Relaxed surfaces of InSe (P63/mmc)

Miller indices refer to the conventional cell with roughly a = 4.0 Å, c = 17.4 Å. A slab's termination, or an adsorbate's site, needn't be the most stable one. Unless it was free, the lattice is the bulk crystal's, which may come from another functional.

A (0001) slab (4 In and 4 Se atoms), relaxed in r2SCAN:
8
Lattice="4.0434 0 0 -2.0217 3.5017 0 0 0 28.3735" pbc="T T F"
Se 0 2.334 7.172
In 2.022 1.167 8.431
In 2.022 1.167 11.228
Se 0 2.334 12.487
Se 2.022 1.167 15.886
In 0 2.334 17.145
In 0 2.334 19.943
Se 2.022 1.167 21.201
